Relaxed structures from a DFT study of CH adsorbed on Si-terminated ZrSi2(021) (axes c < a < b)

They can include metastable forms and reference structures, such as a clean host or a free molecule. Learned potentials proposed many of the starting structures, and made any amorphous part.

A slab (CHSi36Zr18), relaxed in rev-vdW-DF2 with the first 30 atoms held:
56
Lattice="9.9472 0 0 -3.7619 9.2084 0 0 0 25" pbc="T T F"
Si 2.498 0.55 6
Si 4.559 3.619 6
Si 6.621 6.689 6
Si 7.399 1.712 6.352
Si -0.487 4.781 6.352
Si 1.575 7.851 6.352
Zr 9.669 0.187 7.045
Zr 1.783 3.256 7.045
Zr 3.845 6.326 7.045
Zr 4.782 1.242 7.301
Zr 6.844 4.311 7.301
Zr -1.041 7.381 7.301
Si -0.833 2.787 7.994
Si 1.229 5.856 7.994
Si 3.291 8.926 7.994
Si 2.007 0.879 8.345
Si 4.068 3.949 8.345
Si 6.13 7.018 8.345
Si 5.917 2.707 9.291
Si -1.969 5.777 9.291
Si 0.093 8.846 9.291
Si 8.756 0.8 9.642
Si 0.871 3.869 9.642
Si 2.932 6.939 9.642
Zr 3.141 2.345 10.335
Zr 5.202 5.414 10.335
Zr -2.683 8.484 10.335
Zr 6.14 0.33 10.591
Zr 8.202 3.4 10.591
Zr 0.316 6.469 10.591
Si 0.507 1.879 11.28
Si 2.576 4.958 11.28
Si 4.649 8.013 11.308
Si 5.389 3.045 11.643
Si -0.419 9.207 11.643
Si -2.502 6.135 11.671
Si 7.212 1.823 12.592
Si -0.683 4.913 12.618
Si 1.401 7.982 12.592
Si 2.236 2.953 12.984
Si 4.309 5.991 12.986
Si -3.554 9.093 12.986
Zr 4.538 1.407 13.647
Zr 6.581 4.446 13.637
Zr -1.265 7.573 13.637
Zr -0.42 2.499 13.872
Zr 1.651 5.583 13.872
Zr 3.735 8.627 13.888
Si 1.815 1.06 14.516
Si 3.828 4.058 14.516
Si 5.965 7.129 14.536
Si 7.014 1.955 14.936
Si 1.204 8.115 14.936
Si -0.967 5.104 14.98
C 7.404 6.163 15.274
H 7.315 6.222 16.371

A slab (CHSi36Zr18), relaxed in rev-vdW-DF2 with the first 30 atoms held:
56
Lattice="9.9472 0 0 -3.7619 9.2084 0 0 0 25" pbc="T T F"
Si 2.498 0.55 6
Si 4.559 3.619 6
Si 6.621 6.689 6
Si 7.399 1.712 6.352
Si -0.487 4.781 6.352
Si 1.575 7.851 6.352
Zr 9.669 0.187 7.045
Zr 1.783 3.256 7.045
Zr 3.845 6.326 7.045
Zr 4.782 1.242 7.301
Zr 6.844 4.311 7.301
Zr -1.041 7.381 7.301
Si -0.833 2.787 7.994
Si 1.229 5.856 7.994
Si 3.291 8.926 7.994
Si 2.007 0.879 8.345
Si 4.068 3.949 8.345
Si 6.13 7.018 8.345
Si 5.917 2.707 9.291
Si -1.969 5.777 9.291
Si 0.093 8.846 9.291
Si 8.756 0.8 9.642
Si 0.871 3.869 9.642
Si 2.932 6.939 9.642
Zr 3.141 2.345 10.335
Zr 5.202 5.414 10.335
Zr -2.683 8.484 10.335
Zr 6.14 0.33 10.591
Zr 8.202 3.4 10.591
Zr 0.316 6.469 10.591
Si 0.514 1.882 11.269
Si 2.581 4.955 11.284
Si 4.636 8.014 11.284
Si 5.394 3.059 11.658
Si -2.492 6.128 11.658
Si -0.425 9.194 11.667
Si 7.234 1.825 12.591
Si -0.653 4.891 12.591
Si 1.415 7.958 12.574
Si 2.273 2.928 13.009
Si 4.315 6.011 13.017
Si -3.55 9.066 13.008
Zr 4.553 1.404 13.635
Zr -1.277 7.532 13.635
Zr 6.592 4.481 13.655
Zr -0.361 2.47 13.894
Zr 1.66 5.56 13.861
Zr 3.728 8.639 13.861
Si 1.831 0.997 14.53
Si 3.864 4.088 14.553
Si 5.924 7.155 14.553
Si 1.19 8.11 14.902
Si 7.039 1.966 14.965
Si -0.858 5.018 14.965
C 7.973 3.553 15.423
H 7.952 3.568 16.526
